Relaxed point defects in YSc2N3 (C2/m)

Each is one defect in a periodic cell, named by the atoms that it adds and removes. Nearby atoms may have rearranged, and its site needn't be the most stable one. Unless it was free, the lattice is the bulk crystal's, which may come from another functional.

One N vacancy (N47Sc32Y16), relaxed in r2SCAN:
95
Lattice="3.7884 0 -10.7046 5.6833 9.8479 0.0031 18.9449 19.6957 10.717" pbc="T T T"
Sc 2.851 0.01 -8.03
Sc 5.742 4.998 -7.981
Sc 8.538 6.548 -8.024
Sc 11.414 11.364 -7.974
N 3.816 1.597 -6.759
N 12.34 13.177 -6.752
N 6.654 6.506 -6.747
N 9.498 8.249 -6.741
N 12.259 9.846 -6.73
N 15.106 14.771 -6.736
Y 4.737 3.276 -5.374
Y 7.58 8.205 -5.349
Sc 10.419 9.838 -5.331
Y 13.268 11.491 -5.337
Sc 13.267 14.771 -5.332
Y 16.103 16.416 -5.344
N 5.734 4.922 -3.961
N 8.494 6.508 -3.959
N 8.582 9.845 -3.96
N 11.336 11.44 -3.953
N 14.179 13.182 -3.952
N 17.023 18.102 -3.951
Sc 3.798 4.926 -2.688
Sc 6.627 6.536 -2.672
Sc 9.469 8.248 -2.67
Sc 6.634 9.842 -2.678
Sc 9.479 11.458 -2.68
Sc 12.315 13.159 -2.673
Sc 15.139 14.773 -2.683
Sc 18.004 16.397 -2.683
Sc 17.999 19.697 -2.665
Sc 20.833 21.303 -2.672
N 1.918 1.6 -1.385
N 4.763 6.521 -1.393
N 7.606 8.255 -1.392
N 10.365 9.846 -1.384
N 13.287 11.442 -1.387
N 10.431 13.181 -1.375
N 13.201 14.772 -1.381
N 16.134 16.357 -1.379
N 18.975 18.107 -1.384
N 21.737 19.713 -1.364
N 21.823 23.035 -1.377
N 24.56 24.616 -1.369
Sc 17.005 14.849 -0.093
Y 2.882 3.277 -0.037
Y 5.68 8.193 0.003
Sc 8.524 9.853 0.011
Y 11.376 11.493 0.006
Y 14.216 13.128 0.01
Sc 11.374 14.771 0.004
Y 14.197 16.425 0.008
Y 17.049 18.065 0.011
Sc 19.888 19.69 0.01
Y 22.717 21.305 -0.024
Y 25.569 26.259 0.015
N 3.829 4.922 1.395
N 6.603 6.518 1.399
N 6.689 9.861 1.39
N 9.431 11.444 1.395
N 12.283 13.182 1.396
N 15.226 14.762 1.388
N 17.969 16.342 1.392
N 15.128 18.102 1.398
N 18.053 19.695 1.4
N 20.822 21.302 1.408
N 26.494 27.954 1.405
Sc 7.587 8.203 2.684
Sc 10.407 13.158 2.68
Sc 13.238 14.774 2.685
Sc 16.115 16.358 2.673
Sc 18.952 18.105 2.688
Sc 16.124 19.681 2.687
Sc 18.933 21.305 2.689
Sc 21.695 23.004 2.736
N 11.399 11.439 3.967
N 14.232 16.37 3.963
N 17.082 18.108 3.971
N 19.836 19.692 3.977
N 19.929 23.026 3.964
N 22.686 24.614 3.96
Y 12.312 13.125 5.361
Sc 15.152 14.774 5.378
Y 15.162 18.044 5.357
Sc 18 19.696 5.365
Y 20.838 21.335 5.377
Y 23.678 26.27 5.373
N 13.322 14.773 6.74
N 16.075 16.366 6.756
N 16.161 19.698 6.753
N 18.917 21.288 6.755
N 21.759 23.03 6.754
N 24.601 27.951 6.762
Sc 17.048 18.078 8.04
Sc 19.893 23.01 8.041
